Relaxed structures: Ag(001) on Ta-ended TaN(10−11) (tungsten carbide structure)

The metal film is strained to fit the substrate, and the learned potential PET-MAD placed it. DFT then relaxed the substrate's upper half and the film's two nearest planes, with the rest of the film rigid.

The substrate's slab alone (45 N and 45 Ta atoms), relaxed in r2SCAN+rVV10:
90
Lattice="2.0189 -5.4745 0 15.4591 8.2117 0 0 0 27.5545" pbc="T T F"
N 4.024 -3.107 5.5
N 0.96 -0.37 5.5
N 5.068 -0.37 5.5
N 9.177 -0.37 5.5
N 6.113 2.367 5.5
N 10.221 2.367 5.5
N 14.33 2.368 5.5
N 11.266 5.105 5.5
N 15.374 5.105 5.5
Ta 2.152 -3.96 5.764
Ta 3.197 -1.223 5.764
Ta 7.305 -1.223 5.764
Ta 4.241 1.514 5.764
Ta 8.35 1.514 5.764
Ta 12.458 1.514 5.764
Ta 9.394 4.251 5.764
Ta 13.503 4.251 5.764
Ta 14.547 6.988 5.764
N 2.121 -2.38 7.324
N 6.229 -2.38 7.324
N 3.166 0.358 7.324
N 7.274 0.358 7.324
N 11.382 0.358 7.324
N 8.319 3.095 7.324
N 12.427 3.095 7.324
N 16.535 3.095 7.324
N 13.472 5.832 7.324
Ta 4.169 -3.161 7.636
Ta 1.105 -0.423 7.636
Ta 5.213 -0.423 7.636
Ta 9.322 -0.423 7.636
Ta 6.258 2.314 7.636
Ta 10.366 2.314 7.636
Ta 14.475 2.314 7.636
Ta 11.411 5.051 7.636
Ta 15.519 5.051 7.636
N 3.169 -4.346 9.235
N 4.214 -1.608 9.235
N 8.322 -1.608 9.235
N 5.259 1.129 9.235
N 9.367 1.129 9.235
N 13.475 1.129 9.235
N 10.412 3.866 9.235
N 14.52 3.866 9.235
N 15.565 6.603 9.235
Ta 2.16 -2.392 9.552
Ta 6.268 -2.392 9.552
Ta 3.205 0.345 9.552
Ta 7.313 0.345 9.552
Ta 11.421 0.345 9.552
Ta 8.358 3.082 9.552
Ta 12.466 3.082 9.552
Ta 16.574 3.082 9.552
Ta 13.511 5.819 9.552
N 5.274 -3.58 11.167
N 2.211 -0.843 11.167
N 6.319 -0.843 11.167
N 10.427 -0.843 11.167
N 7.364 1.894 11.167
N 11.472 1.894 11.167
N 15.58 1.894 11.167
N 12.517 4.631 11.167
N 16.625 4.631 11.167
Ta 3.21 -4.36 11.458
Ta 4.254 -1.623 11.458
Ta 8.363 -1.623 11.458
Ta 5.299 1.114 11.458
Ta 9.407 1.114 11.458
Ta 13.516 1.114 11.458
Ta 10.452 3.851 11.458
Ta 14.56 3.851 11.458
Ta 15.605 6.589 11.458
N 3.295 -2.825 12.994
N 0.232 -0.087 12.994
N 4.34 -0.087 12.994
N 8.448 -0.087 12.994
N 5.385 2.65 12.994
N 9.493 2.65 12.994
N 13.601 2.65 12.994
N 10.538 5.387 12.994
N 14.646 5.387 12.994
Ta 5.294 -3.588 13.332
Ta 2.231 -0.85 13.332
Ta 6.339 -0.85 13.332
Ta 10.447 -0.85 13.332
Ta 7.384 1.887 13.332
Ta 11.492 1.887 13.332
Ta 15.6 1.887 13.332
Ta 12.537 4.624 13.332
Ta 16.645 4.624 13.332

The strained film alone (48 Ag atoms), relaxed in r2SCAN+rVV10:
48
Lattice="2.0189 -5.4745 0 15.4591 8.2117 0 0 0 27.5545" pbc="T T F"
Ag 2.334 -2.976 15.634
Ag 5.079 -2.064 15.634
Ag 7.824 -1.152 15.634
Ag 1.325 -0.239 15.634
Ag 10.569 -0.239 15.634
Ag 4.07 0.673 15.634
Ag 13.313 0.673 15.634
Ag 6.814 1.586 15.634
Ag 9.559 2.498 15.634
Ag 12.304 3.411 15.634
Ag 15.049 4.323 15.634
Ag 14.039 7.06 15.634
Ag 4.212 -3.888 17.618
Ag 3.203 -1.151 17.618
Ag 5.947 -0.239 17.618
Ag 8.692 0.674 17.618
Ag 11.437 1.586 17.618
Ag 4.938 2.499 17.618
Ag 14.182 2.499 17.618
Ag 7.683 3.411 17.618
Ag 16.927 3.411 17.618
Ag 10.428 4.323 17.618
Ag 13.172 5.236 17.618
Ag 15.917 6.148 17.618
Ag 2.338 -2.974 19.64
Ag 5.082 -2.061 19.64
Ag 7.827 -1.149 19.64
Ag 1.328 -0.236 19.64
Ag 10.572 -0.236 19.64
Ag 4.073 0.676 19.64
Ag 13.317 0.676 19.64
Ag 6.818 1.588 19.64
Ag 9.562 2.501 19.64
Ag 12.307 3.413 19.64
Ag 15.052 4.326 19.64
Ag 14.043 7.063 19.64
Ag 4.215 -3.886 21.678
Ag 3.205 -1.149 21.678
Ag 5.95 -0.236 21.678
Ag 8.695 0.676 21.678
Ag 11.44 1.588 21.678
Ag 4.941 2.501 21.678
Ag 14.184 2.501 21.678
Ag 7.685 3.413 21.678
Ag 16.929 3.413 21.678
Ag 10.43 4.326 21.678
Ag 13.175 5.238 21.678
Ag 15.92 6.15 21.678
